Relaxed structures from a DFT study of the Ru adatom on Al-terminated CsCl-type RuAl(111)

They can include metastable forms and reference structures, such as a clean host or a free molecule. Learned potentials proposed many of the starting structures, and made any amorphous part.

A slab (Al54Ru46), relaxed in r2SCAN with the first 45 atoms held:
100
Lattice="12.6559 0 0 6.328 10.9604 0 0 0 24" pbc="T T F"
Al 0 0 6.5
Al 4.219 0 6.5
Al 8.437 0 6.5
Al 2.109 3.654 6.5
Al 6.328 3.654 6.5
Al 10.547 3.654 6.5
Al 4.219 7.307 6.5
Al 8.437 7.307 6.5
Al 12.656 7.307 6.5
Ru 2.109 1.218 7.361
Ru 6.328 1.218 7.361
Ru 10.547 1.218 7.361
Ru 4.219 4.871 7.361
Ru 8.437 4.871 7.361
Ru 12.656 4.871 7.361
Ru 6.328 8.525 7.361
Ru 10.547 8.525 7.361
Ru 14.765 8.525 7.361
Al 4.219 2.436 8.222
Al 8.437 2.436 8.222
Al 12.656 2.436 8.222
Al 6.328 6.089 8.222
Al 10.547 6.089 8.222
Al 14.765 6.089 8.222
Al 8.437 9.742 8.222
Al 12.656 9.742 8.222
Al 16.875 9.742 8.222
Ru 0 0 9.083
Ru 4.219 0 9.083
Ru 8.437 0 9.083
Ru 2.109 3.654 9.083
Ru 6.328 3.654 9.083
Ru 10.547 3.654 9.083
Ru 4.219 7.307 9.083
Ru 8.437 7.307 9.083
Ru 12.656 7.307 9.083
Al 2.109 1.218 9.944
Al 6.328 1.218 9.944
Al 10.547 1.218 9.944
Al 4.219 4.871 9.944
Al 8.437 4.871 9.944
Al 12.656 4.871 9.944
Al 6.328 8.525 9.944
Al 10.547 8.525 9.944
Al 14.765 8.525 9.944
Ru 4.219 2.436 10.738
Ru 8.432 2.435 10.805
Ru 12.661 2.435 10.805
Ru 6.325 6.085 10.804
Ru 10.547 6.089 10.787
Ru 14.768 6.085 10.804
Ru 8.44 9.747 10.804
Ru 12.654 9.747 10.804
Ru 16.875 9.743 10.78
Al 4.219 0.009 11.675
Al 2.117 3.649 11.675
Al 6.321 3.649 11.675
Al 10.547 3.659 11.669
Al 8.442 7.304 11.669
Al 12.651 7.304 11.669
Al 16.875 7.322 11.666
Al 14.778 10.953 11.666
Al 18.971 10.953 11.666
Ru 2.073 1.197 12.527
Ru 6.364 1.197 12.527
Ru 10.547 1.249 12.502
Ru 4.219 4.913 12.527
Ru 8.415 4.858 12.501
Ru 12.679 4.858 12.501
Ru 6.355 8.509 12.502
Ru 14.738 8.509 12.502
Ru 10.547 8.551 12.501
Al 4.219 2.435 13.133
Al 10.547 6.089 13.313
Al 16.875 9.743 13.276
Al 8.429 2.442 13.398
Al 12.665 2.442 13.398
Al 6.33 6.079 13.398
Al 14.764 6.079 13.398
Al 8.447 9.746 13.397
Al 12.647 9.746 13.397
Ru 4.219 0.135 14.334
Ru 2.228 3.585 14.334
Ru 6.21 3.585 14.334
Ru 10.547 3.726 14.281
Ru 8.501 7.27 14.28
Ru 12.593 7.271 14.281
Ru 16.875 7.399 14.278
Ru 14.844 10.915 14.278
Ru 18.905 10.914 14.278
Al 1.962 1.131 15.044
Al 6.476 1.132 15.044
Al 10.547 1.335 14.964
Al 8.315 4.8 14.95
Al 12.779 4.801 14.95
Al 4.219 5.045 15.045
Al 6.43 8.466 14.965
Al 14.664 8.466 14.965
Al 10.547 8.665 14.95
Ru 4.219 2.438 15.519

A slab (Al54Ru46), relaxed in r2SCAN with the first 45 atoms held:
100
Lattice="12.6559 0 0 6.328 10.9604 0 0 0 24" pbc="T T F"
Al 0 0 6.5
Al 4.219 0 6.5
Al 8.437 0 6.5
Al 2.109 3.654 6.5
Al 6.328 3.654 6.5
Al 10.547 3.654 6.5
Al 4.219 7.307 6.5
Al 8.437 7.307 6.5
Al 12.656 7.307 6.5
Ru 2.109 1.218 7.361
Ru 6.328 1.218 7.361
Ru 10.547 1.218 7.361
Ru 4.219 4.871 7.361
Ru 8.437 4.871 7.361
Ru 12.656 4.871 7.361
Ru 6.328 8.525 7.361
Ru 10.547 8.525 7.361
Ru 14.765 8.525 7.361
Al 4.219 2.436 8.222
Al 8.437 2.436 8.222
Al 12.656 2.436 8.222
Al 6.328 6.089 8.222
Al 10.547 6.089 8.222
Al 14.765 6.089 8.222
Al 8.437 9.742 8.222
Al 12.656 9.742 8.222
Al 16.875 9.742 8.222
Ru 0 0 9.083
Ru 4.219 0 9.083
Ru 8.437 0 9.083
Ru 2.109 3.654 9.083
Ru 6.328 3.654 9.083
Ru 10.547 3.654 9.083
Ru 4.219 7.307 9.083
Ru 8.437 7.307 9.083
Ru 12.656 7.307 9.083
Al 2.109 1.218 9.944
Al 6.328 1.218 9.944
Al 10.547 1.218 9.944
Al 4.219 4.871 9.944
Al 8.437 4.871 9.944
Al 12.656 4.871 9.944
Al 6.328 8.525 9.944
Al 10.547 8.525 9.944
Al 14.765 8.525 9.944
Ru 4.195 2.421 10.819
Ru 8.435 2.437 10.81
Ru 12.67 2.428 10.75
Ru 6.329 6.089 10.799
Ru 10.544 6.091 10.81
Ru 14.769 6.091 10.8
Ru 12.659 9.741 10.781
Ru 16.875 9.738 10.8
Ru 8.438 9.77 10.819
Al 10.569 10.948 11.648
Al 12.641 0.007 11.654
Al 6.327 3.661 11.676
Al 10.549 3.652 11.688
Al 14.752 3.663 11.655
Al 4.232 7.299 11.67
Al 8.43 7.304 11.676
Al 12.659 7.312 11.66
Al 14.762 10.955 11.66
Ru 6.319 1.232 12.51
Ru 10.531 1.199 12.527
Ru 4.192 4.852 12.508
Ru 8.455 4.861 12.527
Ru 12.664 4.894 12.527
Ru 10.53 8.525 12.51
Ru 14.794 8.508 12.504
Ru 6.331 8.558 12.508
Ru 2.129 1.207 12.558
Al 12.608 2.463 13.164
Al 6.332 6.087 13.323
Al 12.676 9.731 13.284
Al 4.252 2.446 13.394
Al 8.448 2.44 13.401
Al 10.549 6.077 13.401
Al 14.767 6.083 13.399
Al 8.445 9.708 13.395
Al 16.88 9.744 13.399
Ru 0.096 0.133 14.334
Ru 2.042 3.504 14.334
Ru 6.314 3.705 14.316
Ru 4.286 7.268 14.281
Ru 8.386 7.294 14.316
Ru 12.659 7.368 14.255
Ru 10.578 10.942 14.331
Ru 14.713 10.927 14.255
Ru 10.64 3.599 14.391
Ru 2.252 1.135 15.012
Al 10.474 1.11 15.004
Al 6.346 1.272 14.969
Al 4.073 4.833 14.955
Al 8.528 4.819 14.984
Al 12.713 4.987 15.004
Al 10.509 8.482 14.969
Al 14.864 8.469 14.97
Al 6.288 8.67 14.955
Al 12.657 2.435 15.737
